Relaxed structures: TiAl(101) on Al2O3(01−12) (corundum structure)

The metal film is strained to fit the substrate, and the learned potential PET-MAD placed it. DFT then relaxed the substrate's upper half and the film's two nearest planes, with the rest of the film rigid.

The substrate's slab alone (36 Al and 54 O atoms), relaxed in r2SCAN+rVV10:
90
Lattice="0 5.1205 0 -14.2563 0 0 0 0 28.99" pbc="T T F"
O -13.491 1.453 5.5
O -8.739 1.453 5.5
O -3.987 1.453 5.5
O -12.646 4.013 5.5
O -7.894 4.013 5.5
O -3.142 4.013 5.5
Al -12.015 0.559 5.905
Al -7.263 0.559 5.905
Al -2.511 0.559 5.905
Al -14.122 3.12 5.905
Al -9.37 3.12 5.905
Al -4.618 3.12 5.905
O -10.951 2.035 6.42
O -6.199 2.035 6.42
O -1.447 2.035 6.42
O -10.434 4.595 6.42
O -5.682 4.595 6.42
O -0.93 4.595 6.42
Al -9.52 0.916 7.186
Al -4.768 0.916 7.186
Al -0.016 0.916 7.186
Al -11.865 3.477 7.186
Al -7.113 3.477 7.186
Al -2.361 3.477 7.186
O -12.614 0.176 7.635
O -7.862 0.176 7.635
O -3.11 0.176 7.635
O -13.524 2.736 7.635
O -8.771 2.736 7.635
O -4.019 2.736 7.635
O -10.242 1.002 8.912
O -5.49 1.002 8.912
O -0.738 1.002 8.912
O -11.143 3.562 8.912
O -6.391 3.562 8.912
O -1.639 3.562 8.912
Al -11.883 0.23 9.304
Al -7.13 0.23 9.304
Al -2.378 0.23 9.304
Al -14.255 2.791 9.304
Al -9.502 2.791 9.304
Al -4.75 2.791 9.304
O -12.8 1.672 9.998
O -8.048 1.672 9.998
O -3.296 1.672 9.998
O -13.336 4.233 9.999
O -8.584 4.233 9.999
O -3.832 4.233 9.999
Al -14.255 0.554 10.691
Al -9.502 0.554 10.691
Al -4.75 0.554 10.691
Al -11.882 3.115 10.691
Al -7.13 3.115 10.691
Al -2.378 3.115 10.691
O -10.242 2.343 11.082
O -5.49 2.343 11.082
O -0.738 2.343 11.082
O -11.143 4.903 11.082
O -6.391 4.903 11.082
O -1.639 4.903 11.082
O -13.524 0.609 12.359
O -8.772 0.609 12.359
O -4.02 0.609 12.359
O -12.613 3.169 12.359
O -7.861 3.169 12.359
O -3.109 3.169 12.359
Al -9.52 2.429 12.808
Al -4.768 2.429 12.808
Al -0.016 2.429 12.808
Al -11.865 4.989 12.808
Al -7.113 4.989 12.808
Al -2.361 4.989 12.808
O -10.951 1.31 13.573
O -6.199 1.31 13.573
O -1.447 1.31 13.573
O -10.434 3.87 13.573
O -5.682 3.87 13.573
O -0.93 3.87 13.573
Al -14.122 0.226 14.088
Al -9.37 0.226 14.088
Al -4.618 0.226 14.088
Al -12.015 2.786 14.088
Al -7.263 2.786 14.088
Al -2.511 2.786 14.088
O -13.491 1.893 14.493
O -8.739 1.893 14.493
O -3.987 1.893 14.493
O -12.646 4.453 14.493
O -7.894 4.453 14.493
O -3.142 4.453 14.493

The strained film alone (20 Al and 20 Ti atoms), relaxed in r2SCAN+rVV10:
40
Lattice="0 5.1205 0 -14.2563 0 0 0 0 28.99" pbc="T T F"
Al -11.642 2.003 16.812
Al -8.79 2.003 16.812
Al -5.939 2.003 16.812
Al -3.088 2.003 16.812
Al -0.237 2.003 16.812
Ti -13.067 4.543 16.92
Ti -10.216 4.543 16.92
Ti -7.365 4.543 16.92
Ti -4.514 4.543 16.92
Ti -1.662 4.543 16.92
Ti -13.067 1.007 19.141
Ti -10.216 1.007 19.141
Ti -7.365 1.007 19.141
Ti -4.513 1.007 19.141
Ti -1.662 1.007 19.141
Al -11.641 3.57 19.123
Al -8.79 3.57 19.123
Al -5.939 3.57 19.123
Al -3.087 3.57 19.123
Al -0.236 3.57 19.123
Al -11.641 0.06 21.408
Al -8.789 0.06 21.408
Al -5.938 0.06 21.408
Al -3.087 0.06 21.408
Al -0.236 0.06 21.408
Ti -13.066 2.621 21.408
Ti -10.215 2.621 21.408
Ti -7.364 2.621 21.408
Ti -4.513 2.621 21.408
Ti -1.661 2.621 21.408
Al -11.641 1.718 23.716
Al -8.789 1.718 23.716
Al -5.938 1.718 23.716
Al -3.087 1.718 23.716
Al -0.236 1.718 23.716
Ti -13.066 4.278 23.716
Ti -10.215 4.278 23.716
Ti -7.364 4.278 23.716
Ti -4.513 4.278 23.716
Ti -1.661 4.278 23.716
